Relaxed point defects in Mg3ZnO4 (Cm)

Each is one defect in a periodic cell, named by the atoms that it adds and removes. Nearby atoms may have rearranged, and its site needn't be the most stable one. Unless it was free, the lattice is the bulk crystal's, which may come from another functional.

Co in place of one Zn atom (CoMg27O36Zn8, charge +1, atomic moments summing to 3.8 μB), loosely relaxed in r2SCAN:
72
Lattice="0 -9.8231 0 8.9291 0 4.9205 -8.5551 -4.9115 4.9702" pbc="T T T"
Mg 0.033 -9.823 0.023
Mg 0.013 -6.542 0.012
Mg 0.012 -3.276 0.012
O -0.017 -8.189 1.084
O -0.012 -4.909 1.095
O -0.014 -1.631 1.088
O 2.707 -6.546 1.5
O 2.708 -3.266 1.5
Zn 1.737 -8.182 2.059
Zn 1.737 -4.905 2.063
Zn 1.738 -1.632 2.065
Mg -1.386 -11.464 2.502
Mg 4.438 -9.828 2.484
Mg -1.39 -8.192 2.497
Mg 4.431 -6.545 2.476
Mg -1.394 -4.912 2.493
Mg 4.432 -3.277 2.477
O -1.322 -9.826 3.589
O 4.518 -8.191 3.558
O -1.32 -6.55 3.589
O 4.515 -4.911 3.566
O -1.312 -3.281 3.598
O 4.527 -1.634 3.563
O -4.464 -13.109 4.029
O 1.358 -11.467 4.012
O -4.48 -9.823 4.016
O 1.356 -8.186 4.005
O -4.479 -6.541 4.02
O 7.197 -6.545 3.986
O 1.363 -4.906 4.012
O 7.196 -3.266 3.985
Mg -5.419 -11.462 4.547
Mg 0.412 -9.826 4.522
Mg -5.428 -8.187 4.544
Mg 6.229 -8.157 4.518
Mg 0.421 -6.545 4.494
Mg -5.439 -4.912 4.53
Mg 6.241 -4.906 4.518
Mg 0.418 -3.278 4.529
Mg 6.248 -1.638 4.511
Mg -2.734 -9.832 4.948
Mg 3.11 -8.193 4.934
Mg -2.734 -6.579 4.931
Mg 3.116 -4.912 4.941
Mg -2.718 -3.274 4.95
Mg 3.115 -1.637 4.936
O -2.733 -11.472 6.043
O 3.095 -9.826 6.021
O -2.733 -8.19 6.041
O 3.073 -6.555 6.023
O 3.089 -3.272 6.027
O -2.622 -4.939 6.086
O 5.817 -8.192 6.434
O 5.808 -4.915 6.44
O 5.825 -1.634 6.429
O -0.005 -9.828 6.454
O -0.087 -6.49 6.459
O -5.826 -4.909 6.462
O -0.062 -3.343 6.513
Zn -1.016 -11.427 7.029
Zn 4.835 -9.829 6.999
Zn -1.018 -8.235 7.028
Zn 4.832 -6.556 6.992
Co -0.958 -4.928 7.012
Zn 4.843 -3.273 6.999
Mg 1.74 -13.094 7.44
Mg 1.727 -9.825 7.431
Mg 1.714 -6.554 7.428
O 1.777 -11.466 8.516
O 1.769 -8.179 8.509
O 1.76 -4.916 8.504
O -1.332 -4.881 8.865

Co in place of one Zn atom (CoMg27O36Zn8, charge +3, atomic moments summing to 3.8 μB), relaxed in r2SCAN:
72
Lattice="0 -9.8231 0 8.9291 0 4.9205 -8.5551 -4.9115 4.9702" pbc="T T T"
Mg 0.06 -0.011 0.034
O -0.027 -8.203 1.089
O 0.002 -4.922 1.108
O -0.025 -1.642 1.09
O 2.685 -6.554 1.496
O 2.686 -3.271 1.497
Zn 1.723 -8.185 2.065
Zn 1.746 -4.913 2.064
Zn 1.726 -1.64 2.065
Mg -1.39 -11.46 2.515
Mg 4.389 -9.823 2.498
Mg -1.392 -8.189 2.515
Mg 4.427 -6.542 2.478
Mg -1.39 -4.915 2.507
Mg 4.427 -3.276 2.476
O -1.327 -9.825 3.589
O 4.524 -8.193 3.55
O -1.316 -6.545 3.603
O 4.517 -4.909 3.557
O -1.317 -3.282 3.6
O 4.523 -1.629 3.552
O 1.362 -11.462 4.006
O -4.473 -9.824 4.015
O 1.365 -8.186 4.008
O -4.468 -6.533 4.021
O 7.208 -6.548 3.988
O 1.37 -4.914 4.006
O -4.467 -3.29 4.022
O 7.208 -3.274 3.987
Mg -5.424 -11.461 4.535
Mg 0.407 -9.823 4.513
Mg -5.422 -8.185 4.537
Mg 6.226 -8.144 4.511
Mg 0.428 -6.547 4.485
Mg -5.449 -4.911 4.516
Mg 6.237 -4.911 4.511
Mg 0.427 -3.279 4.482
Mg 6.225 -1.678 4.511
Mg -2.728 -13.058 4.93
Mg 3.123 -8.191 4.933
Mg -2.729 -6.587 4.931
Mg 3.127 -4.915 4.932
Mg 3.118 -1.641 4.932
Mg -8.531 -11.465 4.981
Mg -2.73 -9.823 4.951
Mg -8.53 -8.198 4.98
O 3.119 -9.829 6.022
O 3.091 -6.555 6.025
O 3.09 -3.279 6.023
O -2.722 -11.467 6.054
O -2.72 -8.179 6.054
O -2.584 -4.911 6.126
O 5.806 -11.453 6.43
O 5.808 -8.191 6.43
O -5.86 -4.911 6.449
O 5.803 -4.91 6.442
O 0.002 -9.817 6.451
O -0.097 -6.415 6.501
O -0.099 -3.396 6.497
Zn -1.029 -11.381 7.045
Zn 4.84 -9.821 7.011
Zn -1.028 -8.252 7.043
Zn 4.84 -6.549 6.996
Co -0.978 -4.906 7.013
Zn 4.838 -3.273 6.995
Mg 1.756 -13.096 7.449
Mg 1.738 -9.827 7.436
Mg 1.758 -6.56 7.451
O 1.773 -11.472 8.507
O 1.776 -8.184 8.509
O 1.749 -4.916 8.496
O -1.331 -4.913 8.805

Co in place of one Zn atom (CoMg27O36Zn8, charge -1), loosely relaxed in r2SCAN:
72
Lattice="0 -9.8231 0 8.9291 0 4.9205 -8.5551 -4.9115 4.9702" pbc="T T T"
O 0.001 -8.175 1.076
O 0.009 -4.906 1.09
O -0.002 -1.603 1.066
Zn 1.76 -8.196 2.033
Zn 1.758 -4.892 2.04
Zn 1.743 -1.602 2.053
Mg -1.383 -11.451 2.475
Mg 4.474 -9.826 2.517
Mg -1.379 -8.181 2.482
Mg 4.433 -6.531 2.47
Mg -1.386 -4.897 2.48
Mg 4.427 -3.26 2.472
O -1.316 -9.816 3.572
O 4.484 -8.158 3.567
O -1.315 -6.538 3.567
O 4.503 -4.897 3.565
O -1.308 -3.265 3.557
O 4.457 -1.651 3.594
O 1.351 -11.427 3.982
O -4.467 -9.825 3.987
O 7.107 -9.767 4.001
O 1.365 -8.184 3.961
O -4.448 -6.525 4.028
O 7.189 -6.514 3.996
O 1.398 -4.876 3.973
O 7.197 -3.301 4.048
O -4.39 -13.103 4.064
Mg 0.45 -6.519 4.442
Mg -5.387 -11.473 4.53
Mg -5.378 -8.178 4.545
Mg 6.221 -8.135 4.488
Mg -5.405 -4.89 4.541
Mg 6.227 -4.905 4.52
Mg 0.414 -3.257 4.523
Mg 6.231 -1.641 4.464
Mg 0.399 -9.799 4.554
Mg -2.725 -9.833 4.938
Mg 3.09 -8.175 4.934
Mg 3.072 -11.463 4.964
Mg -8.53 -8.174 4.977
Mg -2.696 -6.539 4.988
Mg 3.119 -4.891 4.954
Mg -2.606 -3.287 5.045
O 3.073 -9.808 6.027
O -2.793 -8.212 6.006
O 3.153 -6.541 6.016
O -2.749 -11.433 6.051
O -2.695 -4.927 6.116
O 3.103 -3.272 6.063
O 0.15 -6.59 6.332
O -0.007 -12.962 6.387
O 5.827 -8.176 6.43
O 5.818 -4.899 6.444
O 5.822 -1.627 6.418
O -5.838 -11.45 6.451
O -0.045 -9.727 6.476
O -5.845 -8.161 6.455
O -5.794 -4.903 6.468
Zn -0.972 -11.428 7.01
Zn 4.844 -9.818 6.966
Zn -1.052 -8.071 7.042
Zn 4.875 -6.541 7.017
Zn 4.857 -3.257 7.032
Co -1.14 -5.488 7.137
Mg 1.629 -13.1 7.398
Mg 1.689 -9.805 7.435
Mg 1.785 -6.544 7.415
O 1.798 -11.459 8.519
O 1.814 -8.167 8.53
O 1.781 -4.909 8.521
Mg 0.331 -14.706 9.851
Mg 0.386 -11.447 9.883

Co in place of one Zn atom (CoMg27O36Zn8, charge +2, atomic moments summing to 4.7 μB), relaxed in r2SCAN:
72
Lattice="0 -9.8231 0 8.9291 0 4.9205 -8.5551 -4.9115 4.9702" pbc="T T T"
Mg 0.059 -9.825 0.041
Mg 0.02 -6.542 0.016
Mg 0.02 -3.284 0.017
O -0.028 -8.193 1.081
O -0.01 -4.913 1.1
O -0.027 -1.633 1.082
O 2.707 -6.552 1.5
O 2.707 -3.267 1.5
Zn 1.729 -8.175 2.061
Zn 1.742 -4.909 2.056
Zn 1.731 -1.64 2.059
Mg -1.392 -11.461 2.504
Mg 4.391 -9.824 2.502
Mg -1.391 -8.192 2.504
Mg 4.429 -6.544 2.477
Mg -1.395 -4.916 2.489
Mg 4.428 -3.282 2.476
O -1.321 -9.827 3.592
O 4.531 -8.195 3.558
O -1.315 -6.545 3.603
O 4.527 -4.913 3.564
O -1.316 -3.285 3.602
O 4.531 -1.632 3.557
O -4.476 -13.114 4.026
O 1.36 -11.465 4.007
O -4.479 -9.824 4.024
O 1.361 -8.184 4.008
O 7.208 -6.551 3.98
O -4.476 -6.535 4.026
O 1.372 -4.912 4.013
O 7.208 -3.271 3.98
Mg -5.429 -11.46 4.545
Mg 0.416 -9.824 4.514
Mg -5.428 -8.189 4.545
Mg 6.229 -8.143 4.527
Mg 0.433 -6.544 4.479
Mg -5.451 -4.913 4.524
Mg 6.246 -4.912 4.524
Mg 0.431 -3.281 4.479
Mg 6.228 -1.68 4.527
Mg -2.734 -13.06 4.923
Mg -2.733 -9.825 4.946
Mg 3.115 -8.195 4.937
Mg -2.734 -6.588 4.923
Mg 3.127 -4.915 4.936
Mg 3.115 -1.636 4.936
O -2.717 -11.471 6.049
O 3.101 -9.828 6.019
O -2.717 -8.178 6.049
O 3.076 -6.556 6.022
O 3.075 -3.275 6.022
O -2.585 -4.912 6.122
O 5.819 -8.195 6.434
O 5.803 -4.917 6.442
O 5.818 -1.638 6.434
O -0.002 -9.817 6.452
O -0.096 -6.417 6.498
O -5.842 -4.908 6.452
O -0.099 -3.399 6.498
Zn -1.025 -11.386 7.041
Zn 4.832 -9.829 7.007
Zn -1.025 -8.247 7.04
Zn 4.836 -6.558 6.993
Co -0.98 -4.91 7.016
Zn 4.835 -3.278 6.993
Mg 1.756 -13.094 7.448
Mg 1.737 -9.824 7.428
Mg 1.758 -6.557 7.45
O 1.769 -11.469 8.506
O 1.769 -8.182 8.508
O 1.746 -4.914 8.498
O -1.332 -4.912 8.805

Co in place of one Zn atom (CoMg60O80Zn19, atomic moments summing to 2.9 μB), relaxed in r2SCAN:
160
Lattice="-0.374 -8.1859 -9.8906 0.374 -8.1859 9.8906 -11.6561 -6.5487 0.0331" pbc="T T T"
O -6.212 -11.46 -8.788
O -3.487 -9.821 -8.37
Zn -10.293 -13.096 -7.797
Zn -4.467 -11.457 -7.813
Mg -7.591 -11.459 -7.382
Mg -1.76 -9.823 -7.396
O -7.52 -13.096 -6.291
O -1.694 -11.46 -6.306
O -7.522 -9.823 -6.291
O -1.693 -8.186 -6.306
O -10.674 -16.373 -5.856
O -10.674 -13.099 -5.856
O -4.846 -11.459 -5.872
O -4.846 -8.186 -5.872
Mg -11.619 -18.011 -5.327
Mg -11.619 -14.736 -5.327
Mg -5.793 -13.095 -5.339
Mg -11.619 -11.461 -5.327
Mg -5.793 -9.822 -5.343
Mg -8.927 -16.373 -4.919
Mg -8.926 -13.098 -4.92
Mg -3.099 -11.46 -4.935
Mg -8.926 -9.823 -4.919
Mg -3.099 -8.186 -4.936
O -3.112 -9.823 -3.85
O -8.94 -18.01 -3.834
O -8.94 -14.735 -3.835
O -3.113 -13.097 -3.85
O -8.94 -11.461 -3.835
O -8.939 -8.187 -3.833
O -3.113 -6.55 -3.85
O -6.216 -16.371 -3.414
O -6.216 -13.095 -3.414
O -0.388 -11.459 -3.434
O -6.216 -9.821 -3.416
O -0.387 -8.184 -3.434
O -6.216 -6.546 -3.417
O -0.386 -4.91 -3.434
Zn -7.195 -14.732 -2.859
Zn -1.366 -13.096 -2.877
Zn -7.195 -11.457 -2.859
Zn -1.366 -9.821 -2.877
Zn -7.194 -8.183 -2.858
Zn -1.366 -6.546 -2.878
Zn -1.365 -3.272 -2.878
Mg -10.317 -18.01 -2.426
Mg -4.489 -16.373 -2.442
Mg -10.317 -14.735 -2.427
Mg -4.489 -13.098 -2.441
Mg -10.316 -11.461 -2.426
Mg -4.49 -9.824 -2.443
Mg -10.317 -8.186 -2.427
Mg -4.491 -6.549 -2.443
O -4.42 -14.736 -1.352
O -4.42 -11.461 -1.353
O -4.418 -8.186 -1.354
O -4.418 -4.912 -1.354
O -10.248 -19.647 -1.337
O -10.248 -16.372 -1.337
O -10.248 -13.099 -1.337
O -10.246 -9.823 -1.337
O -7.573 -18.009 -0.918
O -1.744 -16.373 -0.935
O -7.573 -14.736 -0.918
O -1.743 -13.099 -0.935
O -7.573 -11.462 -0.918
O -1.744 -9.826 -0.936
O -7.571 -8.186 -0.917
O -1.744 -6.549 -0.936
O -1.742 -3.273 -0.936
Mg -8.518 -19.647 -0.389
Mg -8.519 -16.372 -0.389
Mg -2.69 -14.736 -0.405
Mg -8.519 -13.099 -0.388
Mg -2.69 -11.463 -0.406
Mg -8.517 -9.823 -0.388
Mg -2.688 -8.188 -0.41
Mg -8.518 -6.55 -0.389
Mg -2.687 -4.91 -0.409
Mg -11.652 -19.648 0.034
Mg -5.825 -18.01 0.017
Mg -11.652 -16.373 0.034
Mg -5.825 -14.735 0.018
Mg -11.653 -13.099 0.033
Mg -5.825 -11.461 0.018
Mg -11.65 -9.822 0.035
Mg -5.821 -8.188 0.019
Mg -11.653 -6.549 0.034
Mg -5.821 -4.912 0.019
O -5.839 -16.373 1.103
O -0.009 -14.736 1.087
O -5.84 -13.098 1.103
O -0.011 -11.462 1.086
O -5.839 -9.825 1.104
O -0.011 -8.187 1.085
O -5.836 -6.55 1.103
O -0.011 -4.912 1.084
O -0.009 -1.637 1.087
O -8.943 -19.643 1.537
O -8.943 -16.369 1.537
O -3.113 -14.733 1.521
O -8.944 -13.097 1.538
O -3.113 -11.46 1.52
O -8.944 -9.822 1.538
O -3.114 -8.189 1.518
O -8.938 -6.546 1.538
O -3.114 -4.907 1.518
Zn -9.922 -18.006 2.093
Zn -4.093 -16.369 2.077
Zn -9.923 -14.733 2.095
Zn -4.093 -13.096 2.077
Zn -9.922 -11.459 2.094
Zn -4.092 -9.824 2.078
Zn -9.919 -8.182 2.093
Co -4.089 -6.548 2.08
Mg -7.216 -16.371 2.511
Mg -1.386 -14.735 2.495
Mg -7.217 -13.098 2.511
Mg -1.387 -11.462 2.495
Mg -7.218 -9.824 2.51
Mg -1.387 -8.188 2.493
Mg -7.211 -6.549 2.513
Mg -1.386 -4.91 2.494
O -7.148 -14.735 3.601
O -1.319 -13.098 3.585
O -7.148 -11.461 3.6
O -1.32 -9.824 3.584
O -7.147 -8.188 3.601
O -1.326 -6.549 3.581
O -10.3 -18.009 4.035
O -10.3 -14.734 4.037
O -4.472 -13.099 4.018
O -10.3 -11.462 4.036
O -4.473 -9.826 4.019
O -4.476 -6.55 4.027
Mg -5.419 -14.735 4.548
Mg -5.419 -11.463 4.548
Mg -11.246 -16.371 4.563
Mg -11.25 -13.098 4.562
Mg -5.419 -8.19 4.552
Mg -8.552 -14.735 4.973
Mg -2.725 -13.099 4.955
Mg -8.552 -11.461 4.972
Mg -2.725 -9.825 4.955
Mg -2.726 -6.549 4.958
O -2.737 -11.461 6.04
O -2.739 -8.188 6.04
O -8.566 -13.098 6.058
O -5.841 -11.458 6.474
O -0.014 -9.821 6.457
O -0.014 -6.547 6.456
Zn -6.82 -13.095 7.032
Zn -6.821 -9.822 7.031
Zn -0.993 -8.183 7.014
Mg -4.115 -11.461 7.447
Mg -9.944 -13.098 7.464
O -4.046 -9.825 8.538
O -9.874 -14.735 8.554
O -7.197 -13.098 8.974
Mg -2.316 -9.824 9.486
